Relaxed point defects in Ag2HgGeSe2S2 (C2)

Each is one defect in a periodic cell, named by the atoms that it adds and removes. Nearby atoms may have rearranged, and its site needn't be the most stable one. Unless it was free, the lattice is the bulk crystal's, which may come from another functional.

As in place of one Se atom (Ag12AsGe6Hg6S12Se11, charge -1), relaxed in r2SCAN+rVV10:
48
Lattice="3.9668 -8.5301 5.2392 3.9668 8.5301 5.2392 -5.0442 0 10.3666" pbc="T T T"
S 0.493 -1.39 1.821
Ag 1.514 3.135 3.615
Ag 1.558 -2.51 3.742
As -0.167 1.248 4.292
Hg 3.903 -0.362 5.226
Hg 3.929 -6.081 5.281
Hg 3.972 5.278 5.262
Se 1.795 4.062 6.108
Se 1.768 -1.552 6.162
Ag -0.185 0.359 6.665
S 4.465 -4.11 7.017
S -2.051 -1.332 7.074
S 4.441 1.532 7.084
Ge 2.682 -3.026 7.814
Ge 2.677 2.668 7.842
Ge 2.77 8.359 7.918
S 0.978 -4.2 8.59
S 0.938 1.491 8.588
Ag -0.972 3.138 8.849
Ag -0.903 -2.563 8.876
Ag 5.504 0.28 8.912
Se 3.603 -1.6 9.519
Se -2.915 1.262 9.484
Se 3.579 4.105 9.534
Hg 1.637 -6.329 10.43
Hg 1.423 5.378 10.388
Hg 1.466 -0.386 10.452
Se -0.717 -1.582 11.311
Se -0.696 4.087 11.289
Se 5.779 1.174 11.367
Ag 3.804 -2.617 11.933
Ag -2.666 0.271 11.909
Ag 3.936 3.111 11.948
S 1.87 -4.195 12.258
S 1.981 1.509 12.285
Ge 0.165 -3.015 13.023
Ge 0.214 2.667 12.992
Ge 0.15 8.356 13.03
S -1.556 1.54 13.722
S -1.594 -4.16 13.768
S 4.907 -1.358 13.753
Ag 3.059 0.313 14.171
Se 1.038 -1.525 14.689
Se 1.089 4.102 14.696
Se 3.268 1.29 16.584
Ag 1.372 -2.515 17.081
Ag 1.321 3.153 17.139
S 2.377 -1.354 18.999

As in place of one Se atom (Ag12AsGe6Hg6S12Se11, charge +1), loosely relaxed in r2SCAN+rVV10:
48
Lattice="3.9668 -8.5301 5.2392 3.9668 8.5301 5.2392 -5.0442 0 10.3666" pbc="T T T"
S 0.417 -1.216 1.864
Ag 1.589 -2.618 3.479
Ag 1.568 3.032 3.897
As -0.771 0.68 5.023
Se 1.998 -1.739 5.998
Se 1.901 4.12 6.188
S -1.936 -0.865 6.485
S 4.586 1.558 7.235
S 4.421 -4.434 7.253
Ag 0.489 -0.17 7.357
Ge 2.76 -3.064 7.825
Ge 2.798 2.707 7.909
Ge 2.565 8.277 8.017
Ag -1.089 -2.369 8.525
S 0.894 -4.057 8.57
S 1.047 1.663 8.794
Ag -1.013 3.117 8.867
Ag 5.735 0.307 9.107
Se 3.668 -1.517 9.413
Se -2.858 1.19 9.427
Se 3.629 4.188 9.588
Hg 1.288 5.243 10.145
Hg 1.48 -5.95 10.209
Hg 1.517 -0.462 10.553
Se -0.728 -1.648 11.22
Se -0.736 4.108 11.311
Se 5.762 1.276 11.543
Ag 3.703 -2.684 11.683
Ag -2.57 0.223 11.932
Ag 3.823 3.142 11.972
S 1.86 -4.22 12.273
S 1.951 1.493 12.335
Ge 0.142 -3.02 13.019
Ge 0.201 2.7 12.993
S 4.71 -1.485 13.613
S -1.557 -4.237 13.785
S -1.53 1.511 13.776
Ag 2.91 0.175 14.217
Se 1.119 4.284 14.592
Se 1.043 -1.694 14.799
Hg -1.065 -6.222 15.601
Hg -1.04 5.452 15.626
Hg -0.918 -0.216 15.74
Se 3.116 1.484 16.43
Ag 1.222 3.397 17.041
Ag 1.174 -2.734 17.261
Ge 4.093 0.08 18.022
S 2.525 -1.313 18.807

As in place of one Se atom (Ag12AsGe6Hg6S12Se11, atomic moments summing to 0.7 μB), relaxed in r2SCAN+rVV10:
48
Lattice="3.9668 -8.5301 5.2392 3.9668 8.5301 5.2392 -5.0442 0 10.3666" pbc="T T T"
S 0.511 -1.35 1.83
Ag 1.514 -2.571 3.705
Ag 1.469 3.048 3.779
As -0.207 1.149 4.435
Se 1.865 -1.612 6.116
Se 1.859 4.131 6.132
Ag -0.095 0.129 6.825
S -2.062 -1.363 6.986
S 4.422 -4.275 7.141
S 4.487 1.515 7.088
Ge 2.731 2.669 7.815
Ge 2.698 -3.036 7.854
Ge 2.763 8.383 7.866
S 0.943 -4.154 8.619
S 0.968 1.523 8.561
Ag -0.963 3.138 8.849
Ag -0.953 -2.497 8.865
Ag 5.54 0.295 8.953
Se -2.869 1.224 9.45
Se 3.629 -1.594 9.523
Se 3.6 4.064 9.551
Hg 1.401 5.324 10.273
Hg 1.625 -6.192 10.377
Hg 1.492 -0.368 10.443
Se -0.688 -1.556 11.318
Se -0.694 4.087 11.283
Se 5.809 1.256 11.376
Ag -2.641 0.288 11.916
Ag 3.818 -2.599 11.95
Ag 3.919 3.119 12.002
S 1.901 -4.185 12.256
S 1.982 1.506 12.288
Ge 0.181 -3.016 13.01
Ge 0.223 2.677 12.983
Ge 0.171 8.377 12.961
S -1.586 -4.165 13.742
S 4.918 -1.315 13.746
S -1.544 1.539 13.736
Ag 2.946 0.235 14.181
Se 1.11 4.115 14.683
Se 1.08 -1.65 14.769
Hg -1.082 -6.091 15.51
Hg -1.049 -0.332 15.58
Hg -1.022 5.349 15.586
Se 3.299 1.321 16.53
Ag 1.351 3.135 17.109
Ag 1.284 -2.686 17.211
S 2.397 -1.332 18.948
